Relaxed structures from a DFT study of interstitial O in amorphous Ga-Zn oxide (Ga:Zn = 5:1)

They can include metastable forms and reference structures, such as a clean host or a free molecule. Learned potentials proposed many of the starting structures, and made any amorphous part.

A periodic cell (Ga60O103Zn12, charge -2), relaxed in r2SCAN:
175
Lattice="12.8299 0 0 0 12.8299 0 0 0 12.8299" pbc="T T T"
Ga 5.501 3.626 0.07
O 9.53 8.471 0.073
O 10.096 4.631 0.159
O 12.143 6.562 0.315
O 0.139 3.99 0.43
Ga 5.56 6.92 0.419
O 3.156 3.268 0.558
Ga 11.217 8.156 0.577
O 3.941 0.676 0.664
Ga 0.295 2.179 0.713
O 0.087 11.589 0.655
O 4.839 5.227 0.791
O 11.451 1.472 0.865
Ga 8.567 4.047 0.992
O 4.194 7.989 0.967
Ga 3.826 11.782 1.045
Ga 7.188 1.259 1.14
Ga 3.015 5.061 1.111
O 5.566 11.071 1.172
Ga 8.848 11.344 1.189
O 8.84 2.22 1.333
Ga 11.645 5.007 1.309
Ga 11.507 12.497 1.4
O 5.893 2.522 1.488
Ga 8.415 8.217 1.478
O 2.84 10.315 1.521
O 6.868 7.189 1.654
Ga 3.261 1.866 1.791
O 1.49 7.997 1.844
Zn 0.867 9.962 1.766
O 1.44 1.445 2.012
O 7.623 12.56 2.033
O 8.008 9.902 2.136
O 11.334 8.679 2.373
O 10.338 11.376 2.352
O 7.896 4.48 2.602
O 9.169 6.883 2.565
Zn 3.696 8.84 2.629
Zn 10.296 2.121 2.686
O 11.077 3.859 2.71
O 2.28 5.25 2.771
Ga 6.602 10.982 2.804
O 12.186 6.062 2.97
Ga 1.114 6.708 3.09
O 11.933 0.483 3.231
Zn 6.317 3.433 3.237
Ga 7.396 6.165 3.207
O 3.732 2.489 3.432
Ga 10.662 7.366 3.503
O 0.023 10.467 3.478
O 4.476 12.441 3.509
Ga 10.993 10.219 3.649
Ga 0.816 0.985 3.705
O 5.383 9.732 3.676
O 5.888 5.127 3.999
Zn 2.289 3.797 4.073
O 9.468 1.11 4.226
O 6.428 1.746 4.183
O 0.776 2.673 4.344
Ga 11.536 4.692 4.331
O 2.847 9.868 4.29
Ga 4.662 1.206 4.436
O 4.2 7.354 4.473
O 7.234 11.626 4.495
Ga 7.768 0.561 4.607
O 7.301 7.406 4.602
O 10.042 8.883 4.572
Ga 4.313 11.011 4.627
O 1.749 12.548 4.718
O 1.33 7.227 4.81
Ga 1.234 10.779 4.755
Ga 11.01 0.331 4.856
O 10.559 6.193 4.956
Ga 5.712 8.418 5.065
Ga 4.631 5.659 5.178
O 10.915 11.386 5.321
O 10.829 3.409 5.49
Ga 2.695 8.318 5.536
O 3.311 4.445 5.643
O 0.215 4.779 5.562
Ga 8.54 8.49 5.598
O 12.327 0.963 5.966
O 3.941 1.376 6.123
Ga 12.799 2.899 6.078
O 6.965 9.327 6.116
O 1.287 9.714 6.244
O 4.933 11.406 6.291
Ga 6.945 11.319 6.422
O 7.452 0.396 6.495
Zn 2.175 0.489 6.513
O 4.326 8.857 6.491
Ga 1.082 6.034 6.566
Ga 10.822 6.703 6.673
Ga 3.352 2.995 6.818
O 5.326 6.121 6.914
O 1.6 2.354 7.008
O 2.522 7.113 7.022
O 6.113 3.273 7.112
O 9.44 7.827 7.087
O 8.747 10.619 7.059
Ga 10.444 11.22 7.135
Ga 10.203 3.707 7.229
O 12.532 7.271 7.163
Ga 7.268 1.911 7.508
O 8.357 5.367 7.516
Ga 0.179 9.005 7.487
Ga 6.633 4.963 7.622
O 11.787 2.735 7.778
O 1.085 12.281 7.781
Ga 12.432 0.727 7.871
O 8.982 2.482 7.893
O 10.832 5.343 7.926
Ga 4.167 7.25 7.908
Ga 4.727 10.197 7.865
O 11.48 9.909 7.995
O 10.8 12.736 8.109
O 1.068 4.97 8.234
O 6.448 10.791 8.282
Ga 7.862 9.603 8.428
O 3.763 3.489 8.568
Ga 9.013 6.645 8.758
O 7.527 7.854 9.02
O 4.642 8.657 9.004
O 1.239 9.216 8.98
Ga 1.682 10.992 8.955
O 3.528 11.242 8.979
Zn 9.857 1.308 9.225
O 6.424 1.61 9.225
Zn 0.086 3.354 9.217
Ga 2.595 4.818 9.245
Zn 12.133 6.198 9.341
Ga 5.333 3.102 9.489
O 6.295 4.681 9.498
O 3.497 6.361 9.465
O 10.62 7.481 9.53
O 0.073 1.386 9.568
Ga 10.694 9.275 9.611
O 9.028 10.015 9.789
Zn 2.175 7.746 10.006
O 8.771 12.763 10.123
Zn 6.003 8.119 10.272
O 3.079 0.896 10.432
O 8.983 5.43 10.359
Ga 7.109 0.538 10.583
O 11.977 4.511 10.572
O 1.022 11.562 10.646
Ga 4.019 12.124 10.562
Ga 1.22 0.566 10.655
O 1.911 3.849 10.698
O 0.674 6.641 10.658
O 9.963 2.466 10.841
O 11.169 10.541 10.916
O 5.822 12.1 10.932
Ga 7.265 5.295 10.961
Ga 10.237 4.248 11.131
Ga 9.403 11.325 11.133
O 4.752 3.019 11.29
Ga 2.944 2.489 11.619
O 6.277 6.697 11.568
Ga 0.674 5.014 11.68
O 2.301 8.591 11.729
O 5.478 9.244 11.782
Ga 12.723 10.712 11.878
O 1.313 1.606 12.14
O 3.58 11.168 12.057
O 7.48 1.253 12.188
Ga 6.226 10.821 12.268
O 8.031 10.878 12.349
Zn 9.651 1.407 12.405
O 7.253 4.196 12.457
Ga 3.719 9.329 12.544
O 2.019 5.904 12.71
O 12.715 9.054 12.703
Ga 1.137 7.561 12.795
O 10.05 12.299 12.788

A periodic cell (Ga60O103Zn12, charge -2), relaxed in HSE06:
175
Lattice="12.8299 0 0 0 12.8299 0 0 0 12.8299" pbc="T T T"
Ga 5.493 3.621 0.066
O 9.525 8.451 0.094
O 10.089 4.625 0.163
O 12.131 6.556 0.319
O 0.123 3.981 0.415
Ga 5.559 6.911 0.428
O 3.153 3.26 0.549
Ga 11.214 8.15 0.586
O 0.077 11.574 0.65
O 3.932 0.665 0.679
Ga 0.287 2.174 0.701
O 4.823 5.223 0.773
O 11.453 1.456 0.862
Ga 8.558 4.047 0.991
O 4.205 7.994 0.967
Ga 3.829 11.771 1.036
Ga 7.195 1.265 1.14
Ga 3.002 5.053 1.098
O 5.568 11.073 1.175
Ga 8.845 11.344 1.189
O 8.841 2.227 1.337
Ga 11.643 5 1.308
Ga 11.505 12.485 1.396
O 5.903 2.526 1.481
Ga 8.409 8.219 1.494
O 2.846 10.309 1.518
O 6.864 7.186 1.661
Ga 3.242 1.861 1.783
O 1.469 7.985 1.829
Zn 0.87 9.95 1.765
O 1.426 1.446 2.003
O 7.622 12.56 2.02
O 8 9.909 2.135
O 10.339 11.369 2.347
O 11.325 8.671 2.378
O 7.897 4.492 2.597
O 9.153 6.896 2.591
Zn 3.747 8.87 2.627
Zn 10.296 2.125 2.693
O 11.09 3.859 2.714
O 2.269 5.245 2.753
Ga 6.606 10.998 2.808
O 12.182 6.062 2.968
Ga 1.11 6.704 3.081
O 11.929 0.481 3.227
Zn 6.329 3.439 3.234
Ga 7.389 6.17 3.216
O 3.73 2.477 3.415
Ga 10.656 7.363 3.51
O 0.021 10.459 3.477
O 4.481 12.441 3.526
Ga 10.993 10.214 3.646
Ga 0.811 0.98 3.696
O 5.391 9.742 3.685
O 5.896 5.131 4.006
Zn 2.304 3.8 4.067
O 9.471 1.108 4.239
O 6.43 1.756 4.187
O 0.798 2.66 4.341
Ga 11.552 4.697 4.331
O 2.857 9.874 4.296
Ga 4.666 1.213 4.426
O 4.213 7.356 4.485
O 7.224 11.651 4.499
Ga 7.768 0.578 4.626
O 7.29 7.408 4.615
O 10.034 8.884 4.568
Ga 4.321 11.015 4.637
Ga 1.237 10.771 4.745
O 1.737 12.541 4.708
O 1.339 7.224 4.796
Ga 11.016 0.326 4.853
O 10.579 6.193 4.961
Ga 5.714 8.429 5.079
Ga 4.643 5.664 5.186
O 10.91 11.386 5.319
O 10.86 3.402 5.484
O 0.24 4.771 5.546
Ga 2.698 8.312 5.523
O 3.341 4.43 5.633
Ga 8.536 8.486 5.593
O 12.333 0.956 5.96
O 3.95 1.382 6.112
Ga 12.824 2.89 6.064
O 6.977 9.345 6.108
O 1.274 9.702 6.224
O 4.937 11.4 6.299
Ga 6.943 11.331 6.425
O 7.446 0.414 6.504
Zn 2.179 0.488 6.496
O 4.326 8.86 6.489
Ga 1.068 6.04 6.564
Ga 10.802 6.696 6.684
Ga 3.361 2.991 6.815
O 5.315 6.12 6.925
O 1.615 2.348 6.999
O 2.519 7.109 7.003
O 9.437 7.839 7.08
O 8.743 10.65 7.073
Ga 10.447 11.223 7.131
O 6.133 3.285 7.154
Ga 10.255 3.673 7.223
O 12.52 7.27 7.154
Ga 7.285 1.922 7.527
O 8.329 5.424 7.55
Ga 0.176 9.002 7.473
Ga 6.625 4.983 7.651
O 11.822 2.72 7.768
O 1.098 12.278 7.781
Ga 12.448 0.719 7.865
O 9.004 2.488 7.89
O 10.833 5.319 7.906
Ga 4.151 7.254 7.902
Ga 4.731 10.193 7.867
O 11.48 9.909 7.988
O 10.814 12.737 8.103
O 1.071 4.968 8.225
O 6.445 10.797 8.281
Ga 7.866 9.631 8.43
O 3.767 3.491 8.565
Ga 8.986 6.678 8.778
O 7.529 7.896 9.038
O 4.647 8.651 8.991
O 1.238 9.22 8.961
Ga 1.685 10.991 8.957
O 3.529 11.232 8.988
Zn 9.864 1.3 9.232
O 6.443 1.622 9.241
Zn 0.098 3.344 9.221
Ga 2.593 4.816 9.234
Zn 12.109 6.185 9.342
Ga 5.338 3.106 9.487
O 6.285 4.689 9.521
O 3.472 6.367 9.451
O 10.607 7.487 9.508
O 0.086 1.374 9.562
Ga 10.692 9.281 9.599
O 9.037 10.029 9.786
Zn 2.148 7.742 10.011
O 8.773 12.765 10.138
Zn 5.996 8.128 10.28
O 3.077 0.884 10.443
O 8.978 5.441 10.378
Ga 7.112 0.538 10.593
O 11.967 4.503 10.567
O 1.015 11.556 10.645
Ga 4.022 12.117 10.566
Ga 1.222 0.556 10.657
O 1.907 3.85 10.687
O 0.652 6.633 10.657
O 9.967 2.469 10.846
O 11.168 10.532 10.913
O 5.821 12.108 10.945
Ga 7.262 5.304 10.975
Ga 10.228 4.249 11.135
Ga 9.405 11.323 11.138
O 4.746 3.016 11.286
Ga 2.939 2.491 11.609
O 6.279 6.706 11.58
Ga 0.663 5.009 11.671
O 2.297 8.576 11.738
O 5.467 9.26 11.778
Ga 12.717 10.701 11.875
O 1.309 1.608 12.131
O 3.577 11.161 12.056
O 7.487 1.251 12.193
Ga 6.228 10.822 12.275
Zn 9.654 1.404 12.409
O 8.031 10.875 12.35
O 7.243 4.2 12.463
Ga 3.713 9.322 12.542
O 2 5.893 12.706
O 12.703 9.043 12.694
Ga 1.124 7.552 12.797
O 10.048 12.289 12.789
